Relaxed surfaces of Rb3KTe2Pd2O10 (Pmmn)

Miller indices refer to the conventional cell with roughly a = 6.0 Å, b = 7.7 Å, c = 12.0 Å. A slab's termination, or an adsorbate's site, needn't be the most stable one. Unless it was free, the lattice is the bulk crystal's, which may come from another functional.

A (132) slab (10 K, 100 O, 20 Pd, 30 Rb and 20 Te atoms), relaxed in r2SCAN with the first 68 atoms held:
180
Lattice="15.4498 0 0 -4.6386 16.3034 0 0 0 26.8023" pbc="T T F"
Rb -0.127 16.198 11.443
O 8.742 12.132 11.45
K 7.507 16.258 11.486
K 1.677 8.388 11.686
Rb 9.311 8.448 11.729
O 0.442 12.513 11.722
O 14.689 0.812 11.88
O 12.378 8.797 11.912
O 5.498 5.107 12.031
Te 12.93 6.956 12.118
O 3.178 13.09 12.05
Pd 2.876 15.112 12.118
Pd 10.546 15.149 12.144
O 7.224 0.836 12.178
Te 5.135 7.002 12.151
O 13.474 5.112 12.338
O 4.789 8.902 12.27
O 11.03 13.176 12.416
O 9.991 1.383 12.503
Rb 0.989 5.537 12.559
Rb 8.639 5.586 12.594
Rb -1.782 13.988 12.772
Rb 5.869 14.037 12.807
O 1.505 1.888 12.863
O 11.277 6.398 12.95
O 8.834 14.462 13.028
O 2.069 10.672 13.096
O 4.272 2.435 13.188
Pd 11.762 4.426 13.222
Pd 3.981 4.463 13.248
Te 1.723 12.572 13.215
Te 9.377 12.618 13.248
O 3.679 6.484 13.316
O 1.36 14.467 13.335
O 12.257 2.459 13.486
O 9.93 10.778 13.454
O 6.416 7.061 13.644
Rb -2.454 11.127 13.637
K 5.181 11.187 13.68
K -0.65 3.317 13.88
Rb 6.985 3.377 13.923
O -1.884 7.442 13.916
O 10.051 3.726 14.107
O 7.724 12.044 14.074
O 3.172 0.036 14.226
O 0.852 8.019 14.244
Te 2.809 1.931 14.346
Te 10.604 1.885 14.312
Pd 0.55 10.041 14.312
Pd 8.22 10.078 14.338
O 0.259 12.068 14.373
O 11.147 0.041 14.533
O 2.462 3.831 14.464
O 8.704 8.105 14.61
O 3.026 12.616 14.698
Rb 6.313 0.515 14.788
Rb 14.112 0.466 14.753
Rb 11.342 8.917 14.966
Rb 3.543 8.966 15.001
O 8.951 1.327 15.145
O 9.99 13.12 15.057
O 6.507 9.391 15.222
O -0.257 5.601 15.291
Te -0.604 7.501 15.409
Te 7.051 7.547 15.442
O -2.693 13.668 15.382
Pd -2.984 15.695 15.442
Pd 4.797 15.658 15.416
Rb 9.236 0.273 7.637
Rb 2.588 1.471 7.663
Rb 0.131 9.19 7.682
Rb 6.376 9.181 7.738
O 2.417 14.587 7.736
O 7.402 15.998 7.801
O 4.891 6.775 7.977
O -1.098 11.543 8.328
O -0.189 15.959 8.437
O 2.501 8.077 8.483
Pd 8.026 14.452 8.527
O 6.114 11.781 8.61
Pd 0.844 14.505 8.565
O 8.791 12.663 8.812
Te 3.332 6.489 8.916
Te 11.037 6.488 8.896
Rb 13.129 1.889 8.994
O 11.591 4.286 9.002
O 3.745 4.564 8.973
Rb 6.974 5.391 9.113
O 10.343 8.19 9.092
O 1.408 12.564 9.107
Rb -3.417 14.301 9.08
O 0.356 0.878 9.257
K 4.205 13.571 9.426
O 7.569 1.324 9.493
O 1.585 5.742 9.457
K -1 5.094 9.664
O -0.74 13.858 9.799
O 10.295 1.729 9.931
Pd 2.108 3.876 9.889
O 9.631 5.713 9.93
Rb 10.988 10.787 9.869
Te -0.251 11.996 9.918
Pd 10.051 3.739 9.98
O 7.855 10.102 9.952
Te 7.366 11.972 9.982
Rb 3.323 10.584 10.109
O 7 13.923 10.121
O 12.415 6.594 10.232
O 2.649 1.964 10.341
O 0.369 10.163 10.251
Rb 5.352 2.781 10.452
O 3.764 6.967 10.709
O 0.395 3.222 10.798
O -1.829 11.392 10.934
O 4.397 15.701 10.942
Te 8.692 1.308 10.973
Te 0.909 1.353 10.986
O 6.56 7.47 10.956
O 8.485 3.256 11.125
Pd -1.329 9.466 11.085
Pd 6.33 9.493 11.123
O -0.841 7.494 11.341
O 6.029 11.479 11.296
O -3.172 15.834 11.376
O 1.394 1.404 15.546
O -0.902 9.376 15.607
O 5.271 13.707 15.56
O 4.225 1.99 15.734
O 7.549 5.69 15.736
Rb 10.48 5.894 15.884
K 2.946 5.96 15.901
K 7.755 14.043 16.061
O 11.137 2.427 16.244
Rb 0.213 14.37 16.156
O 3.083 14.962 16.238
O 5.391 7.016 16.289
Te 3.689 13.139 16.546
O 10.823 15.207 16.464
O 13.975 3.011 16.567
Pd 13.755 5.028 16.589
Te 11.266 13.324 16.576
Pd 5.854 5.028 16.712
O -1.974 7.014 16.66
O 4.113 11.231 16.699
O 11.697 11.468 16.737
O 6.392 3.143 17.002
O 0.801 7.419 16.992
O 7.665 7.985 17.287
O 1.97 12.561 17.311
Rb -1.018 11.516 17.374
Te 4.708 2.272 17.524
Rb 1.174 3.365 17.474
Te 12.399 2.589 17.59
O 4.179 4.149 17.657
Pd 2.474 10.693 17.662
Pd 10.046 10.9 17.787
O 9.792 12.949 17.762
O 5.675 0.762 17.934
O 12.331 4.475 17.905
O 10.449 8.933 17.863
K 5.67 9.536 17.875
Pd -2.206 15.871 17.909
O 13.148 0.855 18.002
O -2.952 13.966 18.031
Rb 8.863 3.853 18.065
O 3.062 8.688 18.057
O 3.074 1.574 18.247
O 4.487 13.542 18.179
O 9.7 6.473 18.552
Te 1.372 8.16 18.632
O 8.41 10.296 18.623
Te 8.905 8.181 18.725
O 0.742 9.9 18.68
Rb 3.582 16.093 18.679
O 11.238 2.201 19.044
Rb 12.288 7.03 19.112
Rb 6.911 12.685 19.249
K 10.227 15.164 19.221
Pd 11.972 0.347 19.516
O 7.823 15.027 20.2

A (221) slab (10 K, 100 O, 20 Pd, 30 Rb and 20 Te atoms), relaxed in r2SCAN with the first 62 atoms held:
180
Lattice="9.7543 0 0 3.6847 24.4246 0 0 0 27.4986" pbc="T T F"
O 7.461 2.403 11.745
Rb 4.823 3.714 11.935
O 9.218 14.594 11.852
K 11.543 15.99 11.948
Rb 9.701 4.378 12.066
K 6.666 16.527 12.054
O 8.991 17.922 12.149
O 7.063 5.688 12.256
O 2.584 5.662 12.388
O 4.341 17.854 12.496
O 11.543 18.716 12.486
Te 1.463 0.923 12.589
Pd 6.344 0.913 12.59
O 2.285 8.25 12.646
Pd 3.303 13.126 12.585
Te 8.184 13.135 12.59
O 4.823 7.348 12.652
O 4.028 20.438 12.771
O 9.304 20.417 12.876
O 7.362 8.18 13.001
Rb 9.701 9.685 13.113
Rb 6.666 21.752 13.085
Rb 4.823 10.162 13.208
Rb 11.543 22.519 13.236
O 7.162 11.666 13.32
O 8.905 23.853 13.445
O 4.427 23.833 13.55
Pd 1.467 6.72 13.736
Te 6.341 6.711 13.731
O 2.485 11.596 13.675
O 9.701 12.498 13.669
Te 3.306 18.923 13.732
Pd 8.18 18.933 13.731
O 2.981 1.131 13.836
O 0.429 1.993 13.826
O 2.186 14.184 13.933
O 7.461 14.158 14.065
O 5.533 1.924 14.172
K 7.858 3.319 14.267
Rb 4.823 15.468 14.255
K 2.981 3.857 14.374
Rb 9.701 16.133 14.386
O 5.306 5.252 14.469
O 7.063 17.443 14.576
O 12.338 17.417 14.708
O 10.411 5.183 14.815
O 7.858 6.045 14.805
Te 4.499 0.465 14.909
Pd 9.372 0.456 14.905
Pd 6.344 12.667 14.91
Te 11.218 12.677 14.909
O 4.823 19.103 14.972
O 12.039 20.005 14.966
O 10.097 7.768 15.091
O 5.619 7.747 15.195
O 7.362 19.935 15.32
Rb 2.981 9.082 15.405
Rb 9.701 21.439 15.433
Rb 4.823 21.916 15.527
Rb 7.858 9.849 15.556
O 7.162 23.42 15.64
O 5.22 11.183 15.765
Rb 5.079 22.564 7.427
O 10.289 6.73 7.596
Rb 10.422 23.463 7.775
Rb 8.374 10.907 8.004
Te 11.751 14.002 8.042
O 12.374 21.383 7.971
Rb 4.017 10.425 8.077
O 7.556 21.578 8.232
O 6.321 8.874 8.363
O 10.429 12.728 8.42
O 10.739 9.329 8.542
O 2.398 0.341 8.657
Pd 0.836 1.463 8.747
K 1.703 4.668 8.755
O 9.004 0.229 8.857
O 3.38 13.165 8.923
Pd 11.555 20.103 9.001
O 6.688 1.721 9.118
Te 10.11 7.692 9.129
O 6.016 12.289 9.131
Te 7.152 19.943 9.076
K 6.942 4.417 9.248
Pd 5.377 7.641 9.341
O 5.613 15.1 9.318
O 10.993 15.173 9.317
Rb 8.221 16.364 9.268
O 3.635 3.021 9.378
O 9.264 2.742 9.483
Rb 3.754 17.087 9.572
O 8.879 6.281 9.817
O 10.67 18.479 9.878
Pd 3.002 1.478 10.068
O 1.82 6.971 10.141
Te 8.101 1.34 10.242
O 4.409 6.122 10.223
Te 5.235 13.544 10.236
Pd 9.854 13.641 10.22
O 6.22 18.33 10.161
O 5.852 20.837 10.184
O 4.041 8.673 10.44
O 8.499 20.125 10.42
O 9.112 8.673 10.507
Rb 3.734 22.513 10.597
Rb 8.467 22.992 10.566
Rb 1.855 10.834 10.709
O 11.049 20.884 10.744
Rb 6.778 10.227 10.8
O 8.886 12.134 11.08
O 10.884 24.274 11.092
O 4.394 12.101 11.277
O 9.698 0.805 11.373
Te 3.326 7.151 11.446
Pd 8.075 7.208 11.355
Pd 5.11 19.377 11.375
O 6.161 24.301 11.362
O 6.695 13.83 11.502
O 4.045 14.584 11.45
Te 10.034 19.38 11.451
O 2.219 2.467 11.693
O 10.53 11.155 15.884
Pd 4.511 6.253 16.04
Te 9.341 6.276 16.012
Te 6.319 18.483 16.016
O 12.244 23.39 16.027
O 9.726 24.303 15.99
O 8.254 1.579 16.148
O 2.99 12.913 16.09
Pd 11.315 18.484 16.105
O 10.204 13.726 16.185
O 3.779 1.471 16.368
O 5.608 13.585 16.513
Rb 5.876 3.338 16.679
K 7.87 14.991 16.723
Rb 1.171 2.582 16.801
K 2.943 15.482 16.76
O 5.298 16.988 16.756
O 3.477 4.799 16.932
O 8.666 4.742 17.022
O 10.513 16.935 17.127
O 8.225 7.288 17.221
Te 4.375 12.209 17.234
O 7.801 17.837 17.193
Te 7.607 0.135 17.263
Pd 9.542 12.179 17.268
O 10.194 19.458 17.334
O 0.991 6.531 17.404
O 3.627 7.217 17.497
O 5.579 19.454 17.51
Pd 6.707 24.268 17.468
O 3.587 10.647 17.804
Rb 5.692 8.766 18.102
O 5.912 22.731 18.066
Pd 7.457 5.747 18.248
Pd 4.401 17.978 18.242
Te 2.496 5.805 18.303
Rb 7.921 20.958 18.255
O 10.4 23.13 18.293
O 9.036 0.304 18.438
O 6.49 1.294 18.409
O 8.771 10.578 18.38
Te 9.332 17.778 18.377
O 3.898 13.387 18.578
Rb 1.473 9.166 18.681
O 6.086 11.53 18.651
Rb 3.336 21.996 18.738
O 8.484 13.207 18.761
Pd 8.888 24.269 18.912
O 3.562 0.833 19.013
O 1.89 4.185 18.955
O 8.803 16.115 19.054
O 3.384 16.747 19.14
K 8.706 2.846 19.326
O 6.588 4.514 19.294
Rb 5.858 15.176 19.273
Rb 11.111 14.529 19.365
Te 7.711 11.661 19.497
K 4.315 3.202 19.724
O 2.543 6.754 19.856

A (212) slab (10 K, 100 O, 20 Pd, 30 Rb and 20 Te atoms), relaxed in r2SCAN with the first 69 atoms held:
180
Lattice="13.3974 0 0 -2.6828 16.2962 0 0 0 28.5835" pbc="T T F"
Te 5.983 2.639 12.154
Te 12.763 2.653 12.192
Pd 4.651 10.785 12.159
Pd 11.413 10.803 12.187
O -0.121 6.709 12.743
O 6.511 6.701 12.697
K 0.418 13.011 12.69
Rb 7.144 13.016 12.703
O 5.098 14.897 12.834
O 4.191 2.683 12.881
O 10.966 2.699 12.903
Rb 2.307 4.953 12.949
O -1.525 14.898 12.861
O 6.356 0.884 12.962
O 13.161 0.902 13.013
Rb 9.052 4.961 12.971
O 2.788 10.872 12.999
O 9.552 10.894 13.039
Pd 4.651 7.16 13.422
Te 3.301 15.303 13.419
Pd 11.413 7.162 13.455
Te 10.08 15.315 13.458
O 6.511 3.427 13.838
O -0.121 3.45 13.878
Rb 0.36 9.369 13.928
Rb 7.012 9.361 13.906
O 2.902 13.42 13.864
O 9.708 13.438 13.915
O -1.525 11.639 13.996
O 5.098 11.623 13.974
O 1.508 15.72 14.017
O 8.283 15.721 14.043
O 2.788 7.613 14.134
K 2.249 1.311 14.187
Rb 8.92 1.306 14.174
O 9.552 7.62 14.18
Pd 4.651 3.519 14.691
Pd 11.413 3.537 14.718
Te 3.301 11.669 14.685
Te 10.08 11.683 14.723
K 0.418 5.745 15.221
Rb 7.144 5.75 15.234
O 3.829 15.731 15.229
O 10.594 15.739 15.275
O 5.098 7.631 15.365
O 11.873 7.632 15.392
O 1.508 11.713 15.413
O 8.283 11.729 15.434
O 2.788 3.606 15.53
O 3.673 9.914 15.494
O 10.479 9.932 15.544
Rb -0.376 13.983 15.48
Rb 6.369 13.991 15.502
O 9.552 3.628 15.571
Te 3.301 8.037 15.951
Te 10.08 8.049 15.989
Pd 1.968 16.19 15.954
Pd 8.731 16.192 15.986
Rb 7.012 2.095 16.438
O 2.902 6.154 16.396
O 9.708 6.172 16.446
O 3.829 12.457 16.369
O 10.594 12.48 16.41
Rb 0.36 2.102 16.46
O 5.098 4.357 16.506
O 11.873 4.373 16.527
O 1.508 8.454 16.548
O 8.283 8.455 16.575
O 2.788 0.347 16.665
O -0.009 15.412 7.771
O -1.232 9.622 8.03
Rb 9.912 8.19 8.235
O 1.605 3.458 8.269
Te 5.813 13.85 8.317
Te -0.654 13.83 8.402
O 5.571 12.051 8.455
Pd 0.371 4.922 8.562
Rb 9.022 16.19 8.638
K 2.318 16.269 8.574
Rb 2.875 7.879 8.662
O 9.148 1.459 8.812
O 10.95 14.209 8.925
O 4.113 14.47 8.877
Pd 6.684 4.193 9.043
O 5.33 5.683 9.141
O 12.153 6.01 9.12
O 7.952 9.935 9.137
O 1.238 10.062 9.195
Pd 0.452 2.468 9.449
Te 6.129 9.797 9.571
Pd 7.571 1.835 9.681
Rb 10.166 3.971 9.667
Te -0.517 9.811 9.699
O 6.544 14.305 10.009
K 3.335 4.028 10.053
Rb 9.165 12.122 10.091
Rb 2.592 12.18 10.099
O 6.509 7.953 10.239
O -0.117 14.035 10.213
O 7.633 5.463 10.271
O 1.092 5.768 10.26
O 5.569 1.936 10.391
O 11.052 10.006 10.398
O 12.231 1.846 10.517
O -0.117 8.122 10.493
O 4.214 9.839 10.517
Te 5.941 6.241 10.913
Te -0.677 6.284 10.944
Pd -2.01 14.503 10.946
Pd 4.642 14.702 10.876
Rb 3.095 0.354 11.339
O 6.477 10.67 11.263
O -0.172 10.815 11.339
Rb 9.985 0.339 11.418
O 1.143 2.658 11.391
O 12.35 4.406 11.362
O 7.818 2.623 11.475
O 5.479 4.421 11.506
O 4.176 6.743 11.468
O 10.956 6.721 11.515
Rb 8.974 8.575 11.521
O 9.559 14.926 11.623
O 2.8 14.954 11.575
K 2.282 8.617 11.688
O 9.627 0.381 16.657
K -0.544 10.381 16.715
Rb 5.926 10.303 17.129
Te 3.312 4.4 17.201
Te 10.089 4.421 17.264
Pd 2.026 12.385 17.266
Pd 8.781 12.432 17.292
O 3.871 8.387 17.728
O 5.074 0.357 17.813
O 11.832 0.433 17.814
O 10.635 8.417 17.786
O 1.499 4.41 17.918
Rb 6.017 6.631 17.911
Rb 4.392 14.779 17.859
O 3.727 2.695 18.024
O 8.298 4.481 18.009
O 10.479 2.733 18.116
Rb -0.485 6.717 18.08
K -2.349 14.96 18.138
O 0.256 12.446 18.167
O 6.964 12.5 18.185
Te 3.301 0.843 18.522
Te 10.028 0.864 18.568
Pd 8.765 8.429 18.636
Pd 2.095 9.007 18.61
O 7.07 15.126 18.687
O 8.212 1.096 18.875
O 3.747 5.214 18.909
O 10.618 5.308 18.885
O 0.341 9.208 18.909
O 0.24 15.134 18.908
O 1.526 1.114 18.987
O 2.505 13.132 19.023
O 9.312 13.148 19.042
O 7.073 8.851 19.234
Rb 11.186 11.021 19.445
K 12.807 2.657 19.607
Rb 6.114 3.097 19.587
Pd 8.732 5.767 19.595
Pd 1.921 5.097 19.728
Te 0.734 13.529 19.742
Te 7.388 13.582 19.684
O 3.118 9.384 20.042
O 10.77 0.998 20.234
O 4.079 1.052 20.199
O 9.45 7.448 20.165
O 7.053 5.611 20.337
O -0.886 13.15 20.526
O 5.72 13.471 20.53
O 0.335 5.096 20.653
Rb 5.143 7.633 20.801
Rb 3.72 15.908 20.831
Rb 3.653 11.859 21.131
K 11.487 6.078 21.202
O 1.607 14.049 21.297
Rb -0.658 16.019 21.569

A (212) slab (10 K, 100 O, 20 Pd, 30 Rb and 20 Te atoms), relaxed in r2SCAN with the first 69 atoms held:
180
Lattice="13.3974 0 0 -2.6828 16.2962 0 0 0 28.5835" pbc="T T F"
Te 5.983 2.639 12.154
Te 12.763 2.653 12.192
Pd 4.651 10.785 12.159
Pd 11.413 10.803 12.187
O -0.121 6.709 12.743
O 6.511 6.701 12.697
K 0.418 13.011 12.69
Rb 7.144 13.016 12.703
O 5.098 14.897 12.834
O 4.191 2.683 12.881
O 10.966 2.699 12.903
Rb 2.307 4.953 12.949
O -1.525 14.898 12.861
O 6.356 0.884 12.962
O 13.161 0.902 13.013
Rb 9.052 4.961 12.971
O 2.788 10.872 12.999
O 9.552 10.894 13.039
Pd 4.651 7.16 13.422
Te 3.301 15.303 13.419
Pd 11.413 7.162 13.455
Te 10.08 15.315 13.458
O 6.511 3.427 13.838
O -0.121 3.45 13.878
Rb 0.36 9.369 13.928
Rb 7.012 9.361 13.906
O 2.902 13.42 13.864
O 9.708 13.438 13.915
O -1.525 11.639 13.996
O 5.098 11.623 13.974
O 1.508 15.72 14.017
O 8.283 15.721 14.043
O 2.788 7.613 14.134
K 2.249 1.311 14.187
Rb 8.92 1.306 14.174
O 9.552 7.62 14.18
Pd 4.651 3.519 14.691
Pd 11.413 3.537 14.718
Te 3.301 11.669 14.685
Te 10.08 11.683 14.723
K 0.418 5.745 15.221
Rb 7.144 5.75 15.234
O 3.829 15.731 15.229
O 10.594 15.739 15.275
O 5.098 7.631 15.365
O 11.873 7.632 15.392
O 1.508 11.713 15.413
O 8.283 11.729 15.434
O 2.788 3.606 15.53
O 3.673 9.914 15.494
O 10.479 9.932 15.544
Rb -0.376 13.983 15.48
Rb 6.369 13.991 15.502
O 9.552 3.628 15.571
Te 3.301 8.037 15.951
Te 10.08 8.049 15.989
Pd 1.968 16.19 15.954
Pd 8.731 16.192 15.986
Rb 7.012 2.095 16.438
O 2.902 6.154 16.396
O 9.708 6.172 16.446
O 3.829 12.457 16.369
O 10.594 12.48 16.41
Rb 0.36 2.102 16.46
O 5.098 4.357 16.506
O 11.873 4.373 16.527
O 1.508 8.454 16.548
O 8.283 8.455 16.575
O 2.788 0.347 16.665
O -0.005 15.396 7.754
O -1.238 9.623 8.031
Rb 9.907 8.187 8.236
O 1.604 3.458 8.269
Te 5.806 13.841 8.318
Te -0.657 13.824 8.404
O 5.549 12.045 8.468
Pd 0.369 4.922 8.562
Rb 9.015 16.194 8.633
K 2.313 16.27 8.57
Rb 2.881 7.872 8.667
O 9.147 1.464 8.812
O 10.949 14.215 8.924
O 4.111 14.477 8.876
Pd 6.686 4.199 9.034
O 5.328 5.688 9.141
O 12.152 6.011 9.121
O 7.95 9.938 9.134
O 1.236 10.063 9.193
Pd 0.453 2.467 9.45
Te 6.127 9.794 9.572
Pd 7.567 1.837 9.679
Rb 10.162 3.972 9.668
Te -0.518 9.81 9.698
O 6.543 14.305 10.006
K 3.338 4.026 10.051
Rb 9.164 12.124 10.09
Rb 2.596 12.18 10.093
O 6.51 7.955 10.246
O -0.117 14.045 10.212
O 7.633 5.466 10.273
O 1.09 5.768 10.26
O 5.566 1.935 10.393
O 11.051 10.005 10.402
O 12.232 1.846 10.517
O -0.117 8.123 10.494
O 4.211 9.844 10.513
Te 5.941 6.24 10.914
Te -0.678 6.283 10.944
Pd -2.011 14.506 10.945
Pd 4.641 14.702 10.876
Rb 3.097 0.356 11.34
O 6.477 10.671 11.262
O -0.175 10.818 11.337
Rb 9.982 0.342 11.415
O 1.143 2.659 11.391
O 12.349 4.406 11.362
O 7.817 2.624 11.474
O 5.478 4.42 11.505
O 4.176 6.743 11.469
O 10.955 6.722 11.515
Rb 8.972 8.573 11.522
O 9.558 14.926 11.624
O 2.8 14.954 11.576
K 2.284 8.617 11.689
O 9.622 0.4 16.649
K -0.55 10.38 16.72
Rb 5.92 10.321 17.149
Te 3.312 4.4 17.202
Te 10.088 4.418 17.267
Pd 2.025 12.387 17.264
Pd 8.781 12.434 17.3
O 3.873 8.39 17.727
O 5.074 0.354 17.809
O 11.836 0.448 17.798
O 10.636 8.421 17.784
O 1.498 4.41 17.917
Rb 6.02 6.629 17.91
Rb 4.407 14.77 17.875
O 3.727 2.694 18.025
O 8.296 4.482 18.009
O 10.471 2.73 18.122
Rb -0.489 6.722 18.085
K -2.357 14.953 18.143
O 0.255 12.45 18.157
O 6.976 12.508 18.213
Te 3.299 0.842 18.523
Te 10.019 0.848 18.56
Pd 8.763 8.432 18.634
Pd 2.094 9.004 18.606
O 7.105 15.123 18.656
O 8.205 1.085 18.879
O 3.748 5.216 18.908
O 10.617 5.303 18.887
O 0.341 9.22 18.914
O 0.237 15.134 18.903
O 1.524 1.116 18.987
O 2.5 13.13 19.022
O 9.325 13.14 19.017
O 7.069 8.838 19.24
Rb 11.173 11.025 19.454
K 12.799 2.654 19.604
Rb 6.117 3.081 19.591
Pd 8.728 5.761 19.6
Pd 1.919 5.099 19.727
Te 0.731 13.53 19.739
Te 7.371 13.603 19.724
O 3.108 9.378 20.047
O 4.079 1.047 20.198
O 10.773 0.987 20.223
O 9.454 7.44 20.155
O 7.05 5.596 20.338
O 5.633 13.54 20.441
O -0.889 13.149 20.52
O 0.333 5.092 20.651
Rb 5.11 7.608 20.789
Rb 3.731 15.893 20.846
Rb 3.657 11.864 21.126
K 11.487 6.07 21.205
O 1.6 14.049 21.295
Rb -0.661 16.017 21.568

A (121) slab (8 K, 80 O, 16 Pd, 24 Rb and 16 Te atoms), relaxed in r2SCAN with the first 56 atoms held:
144
Lattice="13.3974 0 0 -5.3655 13.1979 0 0 0 28.415" pbc="T T F"
K 2.249 6.601 11.935
Rb 8.92 6.59 11.927
Rb 4.99 0.026 11.952
Rb 11.735 0.045 11.965
O 5.098 10.427 12.078
O -1.525 10.452 12.086
O 1.158 3.622 12.409
O 7.781 3.606 12.387
Te 5.983 4.275 12.632
Te 3.301 10.873 12.633
Te -0.634 4.307 12.657
Te -3.317 10.907 12.656
O 4.191 4.96 12.881
O 10.966 4.976 12.902
O 1.508 11.328 13.203
O 8.283 11.353 13.211
Rb 7.012 8.537 13.324
Rb 0.36 8.556 13.338
K 3.1 1.981 13.355
Rb 9.827 1.992 13.363
O -2.804 12.529 13.577
O 3.829 12.487 13.557
O -0.121 5.699 13.899
O 6.511 5.667 13.866
O -1.006 3.035 14.111
O 5.585 2.991 14.08
Pd -1.984 6.48 14.22
Pd 4.651 6.458 14.195
Pd -4.667 13.083 14.213
Pd 1.968 13.053 14.202
O -2.919 9.947 14.335
O 3.673 9.903 14.304
O 2.788 7.239 14.516
O 9.552 7.271 14.549
O 5.47 0.409 14.838
O 12.235 0.451 14.858
Rb 2.307 4.382 15.077
Rb 9.052 4.401 15.091
Rb 6.237 10.946 15.052
K -0.434 10.957 15.06
O 1.158 1.61 15.212
O 7.781 1.585 15.204
O -1.525 7.978 15.534
O 5.098 7.962 15.513
Te 5.983 2.031 15.759
Te -0.634 2.065 15.782
Te 3.301 8.631 15.758
Te -3.317 8.663 15.783
O 1.508 9.316 16.006
O 8.283 9.332 16.028
O 4.191 2.486 16.329
O 10.966 2.511 16.337
Rb 4.329 12.893 16.45
K 0.418 6.337 16.48
Rb 7.144 6.348 16.488
Rb -2.323 12.912 16.463
Rb 9.879 6.956 7.455
K 5.459 0.551 7.679
O 2.565 1.483 7.895
Rb 11.886 1.879 8.155
O 8.349 1.722 8.262
O -3.845 11.939 8.301
O 2.32 12.044 8.278
O -1.425 5.293 8.452
Rb 2.52 8.923 8.613
Pd 7.108 3.19 8.747
O 5.669 4.767 8.775
O 7.84 6.392 8.906
O 1.107 6.478 8.878
O 4.966 12.961 9.086
Te 2.228 0.311 9.253
Te 8.534 0.023 9.44
Rb 3.025 4.006 9.362
Pd -3.09 10.518 9.426
O -1.48 12.673 9.427
Te 6.141 6.402 9.625
Te -0.589 6.506 9.573
Rb 6.99 10.991 9.553
O 0.36 0.745 9.71
O 4.303 7.026 9.835
O 6.723 0.621 10.003
O -2.419 7.147 9.988
Rb 9.939 4.043 10.122
K 0.496 10.975 10.129
O -0.25 8.357 10.192
O 6.466 8.227 10.293
O 9.009 1.364 10.836
O 2.537 1.467 10.793
O -3.714 11.718 10.903
O 2.992 11.796 10.907
Pd 0.708 2.185 11.049
Pd 4.664 8.719 10.982
Pd -2.019 8.801 10.998
Pd 7.241 2.164 11.068
O -0.22 5.701 11.239
O -1.171 3.006 11.349
O 6.454 5.688 11.318
O 5.411 2.993 11.359
O 2.795 9.237 11.705
O 9.587 9.224 11.837
O 6.477 3.714 16.578
O -0.128 3.701 16.71
O 9.61 7.25 17.097
O -2.745 9.945 17.056
O 3.837 9.932 17.066
O 2.886 7.237 17.176
Pd 8.822 10.774 17.347
Pd 4.686 4.137 17.417
Pd 11.4 4.219 17.433
Pd 1.958 10.753 17.366
O -0.325 1.142 17.508
O 6.381 1.22 17.512
O 0.13 11.471 17.622
O 7.055 11.574 17.579
O 9.598 4.711 18.122
O 2.916 4.581 18.223
K 2.17 1.963 18.286
Rb 6.125 8.895 18.293
O 5.085 5.791 18.427
O -4.056 12.317 18.412
O -1.636 5.912 18.58
O 2.306 12.193 18.705
Te 3.255 6.432 18.842
Te 9.923 6.536 18.79
Rb 9.074 1.947 18.862
O 4.146 0.265 18.988
Pd 5.756 2.42 18.989
Te 7.53 12.915 18.975
Rb -0.358 8.932 19.053
Te 0.439 12.627 19.162
O 5.732 13.175 19.329
O 1.56 6.46 19.537
O 8.224 6.546 19.509
O -3.003 8.171 19.64
Pd 8.956 9.748 19.668
Rb 0.146 4.015 19.802
O 4.091 7.645 19.963
O 0.346 0.894 20.137
O 6.512 0.999 20.114
O 7.715 11.215 20.153
Rb 4.178 11.059 20.26
O 0.102 11.455 20.52
K -2.793 12.387 20.736
Rb 6.185 5.982 20.96
